Relaxed structures: Fd-3m Si(110) on Pm-3m LaAlO3(110)

3 cells of Si(110) on 3 of LaAlO3(110), with [1-1-2] along [1-11]; the film is strained by −1.7% and −1.7% in the plane and +1.1% along its normal. The learned potential PET-MAD placed the film on the substrate, for up to three pairs of terminations. DFT then relaxed up to 6 Å on each side of the interface, with the rest of the substrate held and the rest of the film rigid, and the same atoms of each slab alone.

The interface (Al21H6La21O63Si72), relaxed in r2SCAN+rVV10:
183
Lattice="3.7748 5.3384 0 -7.5497 5.3384 0 0 0 56" pbc="T T F"
O -5.662 4.324 6.834
O -1.887 4.324 6.834
O 1.888 4.324 6.834
O 0.001 2.528 7.734
O -3.774 7.867 7.734
O 0.001 7.867 7.734
La -3.774 5.275 7.798
La 0.001 5.275 7.798
La -3.774 10.614 7.798
Al -1.886 2.825 7.908
Al 1.889 2.824 7.908
Al -1.886 8.163 7.908
O -5.661 6.617 9.043
O -1.886 6.617 9.043
O 1.889 6.617 9.043
O -1.887 3.895 9.36
O 1.887 3.895 9.36
O -1.887 9.234 9.36
O 0 0.019 10.518
La -0.002 2.647 10.544
Al -5.661 5.342 10.518
Al -1.886 5.342 10.518
Al 1.888 5.342 10.518
O -3.774 5.357 10.518
O 0 5.357 10.518
La -3.777 7.986 10.544
La -0.002 7.985 10.544
O -1.887 1.38 11.812
O -5.662 6.718 11.812
O -1.887 6.718 11.812
O -5.66 4.064 11.926
O -1.885 4.064 11.926
O 1.889 4.064 11.926
La 0 0 13.194
O -3.775 2.669 13.194
Al -1.887 2.669 13.194
O 0 2.669 13.194
Al 1.887 2.669 13.194
La -3.775 5.338 13.194
La 0 5.338 13.194
O -3.775 8.008 13.194
Al -1.887 8.008 13.194
O -1.887 1.335 14.529
O -5.662 4.004 14.529
O -1.887 4.004 14.529
O 1.887 4.004 14.529
O -5.662 6.673 14.529
O -1.887 6.673 14.529
O 0 0 15.863
La -3.775 2.669 15.863
La 0 2.669 15.863
Al -5.662 5.338 15.863
O -3.775 5.338 15.863
Al -1.887 5.338 15.863
O 0 5.338 15.863
Al 1.887 5.338 15.863
La -3.775 8.008 15.863
O -1.887 1.335 17.198
O -5.662 4.004 17.198
O -1.887 4.004 17.198
O 1.887 4.004 17.198
O -5.662 6.673 17.198
O -1.887 6.673 17.198
La 0 0 18.532
O -3.775 2.669 18.532
Al -1.887 2.669 18.532
O 0 2.669 18.532
Al 1.887 2.669 18.532
La -3.775 5.338 18.532
La 0 5.338 18.532
O -3.775 8.008 18.532
Al -1.887 8.008 18.532
O -1.893 4.028 19.841
O -5.662 4.053 19.814
O -1.874 1.361 19.905
O 1.898 4.018 19.858
O -5.669 6.711 19.931
O -1.893 6.72 19.924
O -0.007 5.334 21.14
O -0.004 0.013 21.202
La -0.031 2.666 21.174
Al -5.638 5.315 21.21
Al -1.879 5.329 21.213
Al 1.866 5.33 21.199
O -3.758 5.373 21.201
La -3.746 7.99 21.183
La -0.008 7.993 21.233
O -1.858 9.226 22.401
O -1.898 3.962 22.482
O 1.84 3.985 22.529
O -5.627 6.507 22.72
O -1.826 6.56 22.706
O 1.817 6.563 22.653
O -0.043 2.528 23.665
Al 1.866 2.658 23.745
O -3.777 8.036 23.679
Al -1.892 2.7 23.812
O 0.019 7.971 23.797
La -3.77 10.584 23.786
La 0.032 5.292 23.935
Al -1.856 8.085 23.871
La -3.644 5.342 23.95
O -5.518 4.348 24.949
O -1.859 3.979 25.136
O 1.73 3.336 25.354
Si -2.489 7.242 26.534
Si -0.191 0.599 26.617
Si -2.249 9.58 26.619
Si 0.792 2.78 26.653
Si -1.145 4.095 26.715
Si -0.36 6.309 26.696
Si -4.5 4.788 28.434
Si -2.514 3.532 28.546
Si -3.762 6.988 28.502
Si 1.994 3.131 28.599
Si 2.623 5.378 28.658
Si 0.692 6.63 28.695
Si 0.693 2.668 30.502
Si -1.245 3.977 30.491
Si -5.609 4.365 30.48
Si -2.529 7.479 30.469
Si 0.095 0.426 30.558
Si -0.602 6.197 30.558
Si 1.926 3.062 32.45
Si -2.459 3.516 32.45
Si -4.366 4.842 32.45
Si 2.574 5.295 32.45
Si 0.667 6.621 32.45
Si -3.717 7.075 32.45
Si 0.038 0.393 34.391
Si 0.687 2.626 34.392
Si -1.22 3.952 34.391
Si -5.605 4.405 34.392
Si -0.572 6.185 34.392
Si -2.478 7.511 34.391
Si 1.926 3.062 36.333
Si -2.459 3.516 36.334
Si -4.366 4.842 36.333
Si 2.574 5.295 36.334
Si 0.667 6.621 36.333
Si -3.717 7.075 36.334
Si 0.038 0.393 38.275
Si 0.687 2.626 38.276
Si -1.22 3.952 38.275
Si -5.605 4.405 38.276
Si -0.572 6.185 38.276
Si -2.478 7.511 38.275
Si 1.926 3.062 40.217
Si -2.459 3.516 40.217
Si -4.366 4.842 40.217
Si 2.574 5.295 40.217
Si 0.667 6.621 40.217
Si -3.717 7.075 40.217
Si 0.038 0.393 42.159
Si 0.687 2.626 42.159
Si -1.22 3.952 42.159
Si -5.605 4.405 42.159
Si -0.572 6.185 42.159
Si -2.478 7.511 42.159
Si 1.928 3.064 44.092
Si -2.46 3.515 44.094
Si -4.364 4.844 44.092
Si 2.573 5.295 44.094
Si 0.669 6.623 44.092
Si -3.718 7.074 44.094
Si 0.039 0.393 46.028
Si 0.69 2.627 46.029
Si -1.22 3.952 46.028
Si -5.601 4.406 46.029
Si -0.568 6.186 46.029
Si -2.478 7.511 46.028
Si 1.933 3.067 47.96
Si -2.461 3.516 47.96
Si -4.359 4.846 47.96
Si 2.572 5.295 47.96
Si 0.674 6.626 47.96
Si -3.719 7.075 47.96
H -0.354 0.257 49.152
H 1.083 2.771 49.153
H -1.612 3.816 49.152
H -5.208 4.551 49.153
H -0.175 6.33 49.153
H -2.87 7.375 49.152

The strained slab of Fd-3m Si(110) alone (H6Si72), relaxed in r2SCAN+rVV10:
78
Lattice="3.7748 5.3384 0 -7.5497 5.3384 0 0 0 35.84" pbc="T T F"
Si -0.171 0.305 6.526
Si -1.43 3.864 6.526
Si -2.688 7.423 6.526
Si 0.276 2.466 7.257
Si -0.983 6.025 7.257
Si -2.241 9.584 7.257
Si 1.943 3.053 8.745
Si -2.437 3.508 8.663
Si -4.348 4.833 8.745
Si 2.596 5.288 8.663
Si 0.685 6.612 8.745
Si -3.696 7.067 8.663
Si 0.02 0.368 10.652
Si 0.676 2.604 10.686
Si -1.239 3.927 10.652
Si -5.615 4.384 10.686
Si -0.582 6.163 10.686
Si -2.497 7.486 10.652
Si 1.928 3.044 12.617
Si -2.457 3.497 12.617
Si -4.364 4.823 12.617
Si 2.576 5.277 12.617
Si 0.67 6.603 12.617
Si -3.715 7.056 12.617
Si 0.04 0.375 14.559
Si 0.689 2.607 14.559
Si -1.218 3.933 14.559
Si -5.602 4.387 14.559
Si -0.569 6.166 14.559
Si -2.476 7.492 14.559
Si 1.928 3.044 16.501
Si -2.457 3.497 16.501
Si -4.364 4.823 16.501
Si 2.576 5.277 16.501
Si 0.67 6.603 16.501
Si -3.715 7.056 16.501
Si 0.04 0.375 18.442
Si 0.689 2.607 18.443
Si -1.218 3.933 18.442
Si -5.602 4.387 18.443
Si -0.569 6.166 18.443
Si -2.476 7.492 18.442
Si 1.928 3.044 20.384
Si -2.457 3.497 20.385
Si -4.364 4.823 20.384
Si 2.576 5.277 20.385
Si 0.67 6.603 20.384
Si -3.715 7.056 20.385
Si 0.04 0.375 22.326
Si 0.689 2.607 22.327
Si -1.218 3.933 22.326
Si -5.602 4.387 22.327
Si -0.569 6.166 22.327
Si -2.476 7.492 22.326
Si 1.93 3.046 24.26
Si -2.458 3.497 24.261
Si -4.361 4.825 24.26
Si 2.576 5.276 24.261
Si 0.672 6.605 24.26
Si -3.716 7.056 24.261
Si 0.041 0.375 26.195
Si 0.693 2.608 26.196
Si -1.217 3.933 26.195
Si -5.599 4.387 26.196
Si -0.566 6.167 26.196
Si -2.476 7.492 26.195
Si 1.935 3.048 28.127
Si -2.459 3.497 28.128
Si -4.356 4.828 28.127
Si 2.574 5.277 28.128
Si 0.677 6.607 28.127
Si -3.717 7.056 28.128
H 1.086 2.752 29.32
H -1.61 3.798 29.319
H -5.206 4.532 29.32
H 3.424 5.577 29.319
H -0.173 6.311 29.32
H -2.868 7.357 29.319
